Relaxed point defects in ScAsO4 (I41/amd)

Each is one defect in a periodic cell, named by the atoms that it adds and removes. Nearby atoms may have rearranged, and its site needn't be the most stable one. Unless it was free, the lattice is the bulk crystal's, which may come from another functional.

One O vacancy (As16O63Sc16), relaxed in r2SCAN:
95
Lattice="6.7251 -6.7251 6.12 13.4502 0 12.2399 -13.4502 13.4502 0" pbc="T T T"
O -6.725 7.154 1.156
As 0 1.405 2.217
Sc -3.362 5.037 2.303
As -6.725 8.416 2.26
Sc -10.084 11.766 2.297
O -1.24 1.733 3.422
O 1.24 1.733 3.422
O -7.977 8.414 3.398
O -5.473 8.414 3.398
O 3.358 -2.951 4.24
O 3.342 -0.441 4.236
O -3.371 3.786 4.237
O -3.348 6.297 4.235
O -6.725 10.537 4.912
O 0 3.81 4.982
Sc 0 1.703 5.259
Sc -6.725 8.508 5.273
As 3.354 -1.692 5.362
As -3.367 5.041 5.356
O 2.106 1.683 5.771
O 4.625 1.671 5.766
O -4.643 8.352 5.769
O -2.12 8.404 5.764
O 2.1 -1.685 6.491
O 4.619 -1.702 6.473
O -4.632 5.044 6.474
O -2.117 5.05 6.484
Sc 6.725 -1.802 6.908
As 3.368 1.677 6.883
Sc 0 5.056 6.87
As -3.378 8.403 6.885
O 6.725 -3.926 7.248
O 6.725 0.358 7.305
O 0 2.964 7.293
O 0 7.172 7.28
O 3.367 0.421 8.008
O 3.373 2.935 8.007
O -3.398 7.146 8.007
O -3.357 9.665 7.997
As 6.725 1.606 8.42
Sc 3.359 5.041 8.417
As 0 8.422 8.419
Sc -3.363 11.762 8.423
O 5.469 -1.724 8.819
O 7.981 -1.724 8.819
O -1.26 5.068 8.816
O 1.26 5.068 8.816
O 5.468 1.664 9.536
O 7.982 1.664 9.536
O -1.263 8.403 9.532
O 1.263 8.403 9.532
Sc 10.02 -5.047 9.942
As 6.725 -1.702 9.94
Sc 3.365 1.668 9.939
As 0 5.085 9.926
O 10.097 -2.939 10.357
O 10.073 -0.428 10.355
O 3.367 3.774 10.36
O 3.384 6.285 10.356
O 6.725 -0.423 11.042
O 6.725 3.775 11.052
O 0 6.308 11.068
O 0 10.528 11.079
As 10.092 -1.684 11.476
Sc 6.725 1.676 11.483
As 3.371 5.033 11.482
Sc 0 8.376 11.454
O 11.368 1.627 11.889
O 8.845 1.679 11.884
O 2.1 8.396 11.886
O 4.619 8.408 11.891
O 8.842 -1.675 12.604
O 11.357 -1.681 12.594
O 2.107 5.023 12.593
O 4.625 5.04 12.611
Sc 13.45 -1.847 13.008
As 10.103 1.678 13.005
Sc 6.725 5.064 13.024
As 3.357 8.402 13.003
O 13.45 -3.856 13.411
O 6.725 2.963 13.425
O 10.123 0.421 14.127
O 10.082 2.94 14.117
O 3.359 7.146 14.128
O 3.352 9.66 14.126
O 12.208 -1.686 14.909
O 14.692 -1.686 14.909
O 5.472 5.107 14.997
O 7.978 5.107 14.997
Sc 16.81 -5.057 16.059
As 13.45 -1.693 16.058
Sc 10.155 1.678 16.062
As 6.725 5.108 16.122
O 13.45 -0.436 17.169
O 6.725 6.331 17.312
